Relaxed surfaces of MgCa7Zn8O16 (P1)

Miller indices refer to the conventional cell with roughly a = 5.5 Å, b = 6.3 Å, c = 10.6 Å, alpha = 90.0°, beta = 90.0°, gamma = 90.0°. A slab's termination, or an adsorbate's site, needn't be the most stable one. Unless it was free, the lattice is the bulk crystal's, which may come from another functional.

A (101) slab (21 Ca, 3 Mg, 48 O and 24 Zn atoms), relaxed in r2SCAN with the first 37 atoms held:
96
Lattice="6.3401 0 0 -0.0557 11.9884 0 0 0 29.7" pbc="T T F"
Zn 0.611 3.505 12.323
Zn 3.799 3.511 12.341
Zn 2.186 0.795 12.434
Zn 5.404 0.737 12.487
O 1.957 10.771 12.922
O 5.16 10.781 13.172
Zn 2.169 8.906 13.42
O 0.618 1.406 13.506
O 3.775 1.387 13.47
Ca 2.199 5.881 13.542
Zn 5.404 8.894 13.484
Ca 5.376 5.891 13.55
O 3.776 7.743 13.641
O 0.623 7.71 13.84
O 0.596 4.219 14.137
O 3.776 4.225 14.168
Ca 0.511 11.215 14.738
Ca 3.656 11.252 14.766
Ca 5.332 2.548 14.953
Ca 2.164 2.553 14.955
O 2.171 9.562 15.508
O 5.517 9.443 15.63
Mg 0.723 8.061 15.938
O 2.149 6.117 16.022
Zn 0.578 4.925 16.09
O 5.36 6.112 16.076
Ca 3.791 7.927 16.117
O 2.121 0.431 16.196
O 5.288 0.417 16.179
Zn 3.752 4.912 16.173
O 3.733 3.018 16.659
O 0.559 3.061 16.663
Zn 0.526 0.959 17.247
Zn 3.713 0.966 17.266
Zn 2.045 10.238 17.359
Zn 5.263 10.18 17.411
O 1.872 8.226 17.846
Zn 5.414 3.05 7.823
Zn 2.245 3.068 7.799
O 2.253 1.266 8.19
O 5.402 1.25 8.256
O 0.659 3.876 8.487
O 3.829 3.881 8.496
Zn 2.261 11.415 8.595
O 3.838 10.211 8.689
Zn 5.428 11.397 8.652
Ca 2.254 8.441 8.823
O 0.678 10.213 8.794
Ca 5.426 8.457 8.853
O 0.664 6.927 9.195
O 3.843 6.955 9.272
Ca 0.676 1.69 9.909
Ca 3.832 1.702 9.922
Ca 2.239 5.212 9.878
Ca 5.403 5.213 9.871
O 2.269 0.024 10.611
O 5.557 11.93 10.699
O 2.204 8.701 11.148
Mg 0.748 10.533 11.135
O 5.382 2.914 11.247
Zn 0.653 7.447 11.183
O 5.478 8.729 11.198
O 2.214 2.919 11.264
Zn 3.833 7.454 11.274
Ca 3.827 10.456 11.289
O 3.815 5.546 11.669
O 0.64 5.58 11.668
O 5.041 8.291 18.162
O 3.642 10.936 18.337
Ca 2.114 3.358 18.425
Ca 5.3 3.362 18.429
Zn 2.104 6.38 18.355
Zn 5.303 6.388 18.39
O 0.484 10.91 18.399
O 3.7 5.18 18.476
O 0.529 5.146 18.557
O 0.526 1.73 19.043
O 3.695 1.754 19.07
Ca 2.104 0.127 19.791
Ca 5.279 0.129 19.795
Ca 0.454 8.534 19.841
Ca 3.626 8.537 19.927
O 2.049 6.816 20.413
O 5.396 6.764 20.49
Mg 0.56 5.418 20.564
O 5.308 3.648 20.926
O 2.055 3.682 20.926
Ca 3.715 5.372 20.883
Zn 0.519 2.437 21.093
Zn 3.685 2.445 21.051
O 2.053 9.933 21.19
O 5.2 9.927 21.204
O 0.519 0.574 21.49
O 3.685 0.598 21.503
Zn 0.457 10.753 21.876
Zn 3.626 10.786 21.898

A (10-1) slab (21 Ca, 3 Mg, 48 O and 24 Zn atoms), relaxed in r2SCAN with the first 38 atoms held:
96
Lattice="6.3401 0 0 -0.226 12.024 0 0 0 29.6906" pbc="T T F"
O 0.737 0.448 11.761
O 3.917 0.477 11.773
Zn 0.719 2.452 12.303
Zn 3.892 2.513 12.361
Zn 2.225 5.123 12.42
Zn 5.46 5.168 12.466
O 2.226 7.21 13.081
O 5.573 7.242 13.248
O 3.832 4.637 13.499
Ca 2.305 0.162 13.594
Ca 5.473 0.158 13.597
O 0.678 4.781 13.64
Zn 2.101 9.113 13.588
Zn 5.319 9.123 13.666
O 0.532 10.341 13.702
O 3.69 10.301 13.698
O 3.874 1.825 14.192
O 0.699 1.852 14.158
Mg 0.779 6.701 14.556
Ca 3.847 6.77 14.769
Ca 2.255 3.488 14.967
Ca 5.431 3.5 14.965
O 1.928 8.358 15.516
O 5.131 8.569 15.651
O 2.036 11.986 16.045
O 5.203 11.963 16.046
Zn 0.666 1.126 16.215
Zn 3.854 1.145 16.22
O 2.205 5.654 16.197
O 5.416 5.696 16.232
Ca 0.482 10.101 16.194
Ca 3.626 10.145 16.18
O 0.652 3.021 16.671
O 3.831 3.05 16.683
Zn 0.633 5.026 17.212
Zn 3.807 5.087 17.271
Zn 2.14 7.696 17.329
Zn 5.374 7.741 17.376
Zn 2.186 2.921 7.933
Zn 5.461 2.936 7.946
O 2.068 4.718 8.362
O 5.501 4.741 8.381
O 0.653 1.965 8.468
O 3.826 2.184 8.61
Zn 2.147 6.601 8.649
Zn 5.343 6.619 8.663
O 0.574 7.82 8.706
O 3.738 7.774 8.755
Ca 2.137 9.584 8.898
Ca 5.305 9.582 8.898
O 0.544 11.074 9.319
O 3.717 11.104 9.305
Ca 2.324 0.756 9.922
Ca 5.5 0.757 9.915
Ca 3.79 4.306 9.944
Mg 0.585 4.584 9.899
O 2.075 5.929 10.652
O 5.385 5.983 10.694
O 5.285 9.334 11.219
O 2.138 9.356 11.215
O 2.284 3.154 11.34
O 5.525 3.213 11.292
Ca 3.754 7.541 11.341
Zn 0.526 10.569 11.344
Ca 0.596 7.575 11.368
Zn 3.713 10.585 11.358
O 2.187 9.758 18.007
O 5.522 9.797 18.21
O 3.753 7.101 18.344
O 0.663 0.901 18.546
O 3.829 0.881 18.517
Ca 2.214 2.72 18.467
Ca 5.388 2.715 18.479
O 0.595 7.327 18.546
Zn 2.024 11.671 18.483
Zn 5.224 11.678 18.579
O 0.61 4.369 19.047
O 3.783 4.317 19.09
Mg 0.788 9.321 19.491
Ca 2.165 5.963 19.813
Ca 5.333 5.973 19.827
Ca 3.809 9.489 19.922
O 1.924 11.088 20.407
O 5.055 11.292 20.573
Ca 0.599 0.614 20.914
Ca 3.715 0.698 20.887
O 2.162 2.478 21.01
O 5.353 2.475 21.002
Zn 0.588 3.694 21.132
Zn 3.766 3.676 21.117
O 2.133 8.144 21.072
O 5.26 8.141 21.218
O 3.726 5.517 21.528
O 0.575 5.552 21.507
Zn 0.544 7.399 21.822
Zn 3.681 7.321 21.901
